Relaxed crystal structures

Mg2GaPN4 (Pmn21), relaxed in r2SCAN+rVV10:
{"group": "Pmn2_1", "cell": {"a": 6.132, "b": 5.625, "c": 5.066}, "sites": [["Mg", "4b", 0.2479, 0.1707, 0], ["Ga", "2a", 0, 0.3539, 0.4933], ["P", "2a", 0, 0.6644, 0.9904], ["N", "2a", 0, 0.3922, 0.1111], ["N", "2a", 0, 0.6553, 0.6667], ["N", "4b", 0.2228, 0.8129, 0.0892]]}

La4GaN5 (Cmc21), relaxed in r2SCAN+rVV10:
{"group": "Cmc2_1", "cell": {"a": 22.379, "b": 5.467, "c": 5.65}, "sites": [["La", "8b", 0.0832, 0.2444, 0.5], ["La", "8b", 0.1939, 0.2468, 0.0038], ["Ga", "4a", 0, 0.217, -0.0162], ["N", "4a", 0, 0.0657, 0.2816], ["N", "8b", 0.0855, 0.3151, 0.9505], ["N", "8b", 0.1944, 0.2098, 0.4411]]}

La4AlN5 (Cmc21), relaxed in r2SCAN+rVV10:
{"group": "Cmc2_1", "cell": {"a": 21.874, "b": 5.608, "c": 5.616}, "sites": [["La", "8b", 0.0815, 0.25, 0.5], ["La", "8b", 0.1929, 0.2398, 0.0056], ["Al", "4a", 0, 0.202, -0.0121], ["N", "4a", 0, 0.0395, 0.2664], ["N", "8b", 0.0817, 0.3253, 0.9581], ["N", "8b", 0.1937, 0.1992, 0.446]]}

Ac3GaN4 (Pnma), relaxed in r2SCAN+rVV10:
{"group": "Pnma", "cell": {"a": 7.883, "b": 9.261, "c": 7.627}, "sites": [["Ac", "8d", 0.9755, 0.0438, 0.765], ["Ac", "4c", 0.2034, 0.25, 0.418], ["Ga", "4c", 0.2239, 0.25, -0.0113], ["N", "8d", 0.3107, 0.0536, 0.0337], ["N", "4c", 0.1952, 0.25, 0.7314], ["N", "4c", 0.9991, 0.25, 0.0973]]}

Ac4Ga2PN5 (C2/c), relaxed in r2SCAN+rVV10:
{"group": "C2/c", "cell": {"a": 6.36, "b": 11.283, "c": 12.656, "beta": 91.97}, "sites": [["Ac", "8f", 0.7881, 0.6089, 0.068], ["Ac", "8f", 0.7421, 0.3055, 0.1477], ["Ga", "8f", 0.7374, 0.993, 0.1569], ["N", "8f", 0.8295, 0.8298, 0.1229], ["N", "8f", 0.685, 0.1001, 0.0333], ["P", "4e", 0, 0.0982, 0.25], ["N", "4e", 0.5, 0.9753, 0.25]]}

Ac7ZnGa3ThN12 (P-1), relaxed in r2SCAN+rVV10:
{"group": "P-1", "cell": {"a": 5.822, "b": 11.177, "c": 12.263, "alpha": 89.38, "beta": 93, "gamma": 90.58}, "sites": [["Ac", "2i", 0.757, 0.6014, 0.0749], ["Ac", "2i", 0.2374, 0.6045, 0.4249], ["Ac", "2i", 0.2569, 0.1016, 0.0728], ["Th", "2i", 0.714, 0.1024, 0.4227], ["Ac", "2i", 0.759, 0.288, 0.1524], ["Ac", "2i", 0.2272, 0.293, 0.3483], ["Ac", "2i", 0.2602, 0.793, 0.1507], ["Ac", "2i", 0.7368, 0.7942, 0.3437], ["Zn", "2i", 0.7691, -0.0007, 0.166], ["Ga", "2i", 0.2231, -0.0005, 0.3414], ["Ga", "2i", 0.2639, 0.4974, 0.1646], ["Ga", "2i", 0.7281, 0.4949, 0.3364], ["N", "2i", 0.8228, 0.8198, 0.1326], ["N", "2i", 0.1757, 0.8299, 0.3837], ["N", "2i", 0.3183, 0.3257, 0.1337], ["N", "2i", 0.6799, 0.3148, 0.3725], ["N", "2i", 0.7176, 0.1034, 0.0281], ["N", "2i", 0.3081, 0.0911, 0.4774], ["N", "2i", 0.2181, 0.6008, 0.0344], ["N", "2i", 0.7775, 0.5961, 0.4665], ["N", "2i", -0.0091, 0.1013, 0.2682], ["N", "2i", 0.4969, 0.5886, 0.2519], ["N", "2i", 0.4995, 0.0081, 0.2628], ["N", "2i", -0.004, 0.493, 0.2514]]}

Ac2GaN3 (Pnma), relaxed in r2SCAN+rVV10:
{"group": "Pnma", "cell": {"a": 10.2, "b": 3.641, "c": 10.796}, "sites": [["Ac", "4c", 0.1639, 0.25, 0.4685], ["Ac", "4c", 0.5095, 0.25, 0.666], ["Ga", "4c", 0.2573, 0.25, 0.1918], ["N", "4c", 0.1337, 0.25, 0.0568], ["N", "4c", 0.4374, 0.25, 0.1342], ["N", "4c", 0.2754, 0.25, 0.7882]]}

Ac2GaN3 (Cmc21), relaxed in r2SCAN+rVV10:
{"group": "Cmc2_1", "cell": {"a": 12.314, "b": 5.879, "c": 5.851}, "sites": [["Ac", "8b", 0.1485, 0.2405, 0.5], ["Ga", "4a", 0, 0.2109, 0.9826], ["N", "4a", 0, 0.033, 0.2551], ["N", "8b", 0.1503, 0.327, 0.9537]]}

Ac4GaN5 (Cmc21), relaxed in r2SCAN+rVV10:
{"group": "Cmc2_1", "cell": {"a": 22.989, "b": 5.718, "c": 5.811}, "sites": [["Ac", "8b", 0.0808, 0.2423, 0.5], ["Ac", "8b", 0.1929, 0.2472, 0.0041], ["Ga", "4a", 0, 0.2133, 0.9848], ["N", "4a", 0, 0.0393, 0.2623], ["N", "8b", 0.0829, 0.316, 0.9599], ["N", "8b", 0.1933, 0.2029, 0.4433]]}
